Relaxed surfaces of SrZn2Pd2 (I4/mmm)

Miller indices refer to the conventional cell with roughly a = 4.3 Å, c = 11.3 Å. A slab's termination, or an adsorbate's site, needn't be the most stable one. Unless it was free, the lattice is the bulk crystal's, which may come from another functional.

A (103) slab (12 Pd, 6 Sr and 12 Zn atoms), relaxed in r2SCAN:
30
Lattice="4.2825 0 0 -2.1413 8.4098 0 0 0 30.6016" pbc="T T F"
Zn 2.141 1.538 7.916
Pd 0 7.442 8.076
Sr 2.141 4.998 8.417
Pd 0 2.522 8.806
Zn 2.141 8.394 8.989
Zn 0 6.838 10.473
Pd 0 4.331 10.797
Sr 2.141 1.83 11.171
Pd 2.141 7.77 11.503
Zn 2.141 5.252 11.834
Zn 0 3.616 13.231
Pd 0 1.098 13.567
Sr 0 7 13.905
Pd 2.141 4.494 14.267
Zn 2.141 1.979 14.614
Zn 0 0.352 15.988
Pd 2.141 6.246 16.335
Sr 0 3.741 16.696
Pd 2.141 1.233 17.035
Zn 0 7.125 17.371
Zn 2.141 5.489 18.767
Pd 2.141 2.971 19.099
Sr 0 0.501 19.431
Pd 0 6.41 19.804
Zn 0 3.903 20.128
Zn 2.141 2.347 21.613
Pd 0 8.218 21.795
Sr 2.141 5.743 22.185
Pd 0 3.298 22.525
Zn 0 0.793 22.686

A (112) slab (12 Pd, 6 Sr and 12 Zn atoms), relaxed in r2SCAN:
30
Lattice="6.0564 0 0 0 6.2152 0 0 0 29.9381" pbc="T T F"
Pd 0 3.626 7.917
Zn 1.43 1.666 8.364
Zn 4.626 1.666 8.364
Sr 3.028 4.745 8.406
Pd 0 5.969 9.105
Pd 3.028 2.024 10.249
Sr 0 3.247 10.989
Zn 1.546 0.12 11.068
Zn 4.511 0.12 11.068
Pd 3.028 4.356 11.641
Pd 0 0.619 13.013
Zn 1.524 4.899 13.63
Zn 4.533 4.899 13.63
Sr 3.028 1.799 13.665
Pd 0 2.982 14.314
Pd 3.028 5.336 15.624
Sr 0 0.304 16.273
Zn 1.505 3.419 16.308
Zn 4.552 3.419 16.308
Pd 3.028 1.484 16.925
Pd 0 3.962 18.297
Zn 1.482 1.983 18.87
Zn 4.574 1.983 18.87
Sr 3.028 5.071 18.949
Pd 0 0.079 19.689
Pd 3.028 2.349 20.833
Sr 0 3.573 21.532
Zn 1.598 0.437 21.574
Zn 4.458 0.437 21.574
Pd 3.028 4.692 22.022

A (101) slab (16 Pd, 8 Sr and 16 Zn atoms), relaxed in r2SCAN:
40
Lattice="4.2825 0 0 0 11.6695 0 0 0 31.3348" pbc="T T F"
Sr 0 0.017 8.033
Zn 2.141 2.571 8.849
Zn 0 8.383 8.88
Pd 0 3.745 9.246
Pd 2.141 9.674 9.216
Pd 0 6.226 10.148
Pd 2.141 0.483 10.267
Zn 2.141 7.506 10.543
Zn 0 1.796 10.792
Sr 2.141 4.286 11.692
Sr 0 10.101 11.708
Zn 0 6.773 12.595
Zn 2.141 0.98 12.756
Pd 2.141 8.05 13.083
Pd 0 2.256 13.269
Pd 0 4.786 14.192
Pd 2.141 10.537 14.17
Zn 2.141 6.044 14.632
Zn 0 0.153 14.685
Sr 0 8.485 15.614
Sr 2.141 2.732 15.721
Zn 0 5.174 16.703
Zn 2.141 11.065 16.65
Pd 2.141 6.432 17.143
Pd 0 0.681 17.165
Pd 2.141 8.962 18.066
Pd 0 3.168 18.252
Zn 0 10.238 18.579
Zn 2.141 4.445 18.739
Sr 2.141 1.117 19.626
Sr 0 6.931 19.643
Zn 2.141 9.422 20.543
Zn 0 3.712 20.792
Pd 0 10.735 21.068
Pd 2.141 4.992 21.187
Pd 0 1.544 22.119
Pd 2.141 7.473 22.089
Zn 2.141 2.835 22.455
Zn 0 8.647 22.486
Sr 2.141 11.201 23.302

A (102) slab (28 Pd, 14 Sr and 28 Zn atoms), relaxed in r2SCAN:
70
Lattice="8.565 0 0 0 13.8274 0 0 0 27.1671" pbc="T T F"
Zn 2.153 2.017 7.946
Zn 6.426 2.135 7.92
Sr 2.141 5.465 7.963
Pd 0.036 3.13 8.646
Pd 4.259 3.162 8.635
Pd 6.442 13.541 8.614
Pd 2.147 13.448 8.687
Zn 4.288 0.761 9.345
Zn 0.019 0.738 9.411
Sr 0.002 11.138 9.376
Sr 4.302 11.185 9.446
Zn 4.367 7.698 9.504
Zn 8.497 7.687 9.526
Pd 2.149 8.696 10.108
Pd 0.014 5.278 10.213
Pd 4.27 5.296 10.227
Pd 6.432 8.9 10.275
Zn 6.432 6.448 10.881
Sr 2.143 2.882 11.102
Sr 6.433 2.972 11.088
Zn 2.132 6.361 11.113
Zn 6.488 13.342 11.073
Zn 2.101 13.275 11.154
Pd 2.147 10.827 11.797
Pd 4.298 0.491 11.904
Pd 6.428 10.984 11.948
Pd 0.005 0.639 12.003
Zn 0.06 5.038 12.733
Zn 4.224 5.042 12.746
Sr 4.284 8.509 12.701
Sr 8.563 8.56 12.736
Zn 0.063 12.019 12.704
Zn 4.228 11.95 12.809
Pd 6.431 6.086 13.414
Pd 4.291 2.625 13.535
Pd 2.133 6.179 13.632
Pd 8.558 2.718 13.753
Sr 6.426 0.244 14.431
Zn 2.2 3.762 14.421
Zn 6.364 3.766 14.434
Zn 2.196 10.681 14.358
Sr 2.14 0.295 14.466
Zn 6.361 10.613 14.463
Pd 6.419 8.165 15.164
Pd 8.561 11.647 15.219
Pd 2.126 8.313 15.263
Pd 4.277 11.804 15.37
Zn 4.323 9.357 16.013
Zn 4.292 2.443 16.055
Sr 8.556 5.832 16.079
Sr 4.281 5.922 16.065
Zn 8.501 9.29 16.094
Zn 8.557 2.356 16.286
Pd 2.154 3.508 16.941
Pd 8.557 13.731 16.892
Pd 6.41 3.526 16.954
Pd 4.275 0.108 17.059
Zn 6.491 1.117 17.641
Zn 2.057 1.106 17.663
Sr 2.122 11.446 17.721
Zn 2.136 8.043 17.822
Zn 6.405 8.066 17.756
Sr 6.422 11.493 17.791
Pd 2.164 5.642 18.532
Pd 6.388 5.674 18.521
Pd 4.276 9.183 18.48
Pd 8.547 9.09 18.553
Sr 4.283 3.339 19.204
Zn 8.562 6.669 19.247
Zn 4.271 6.787 19.221
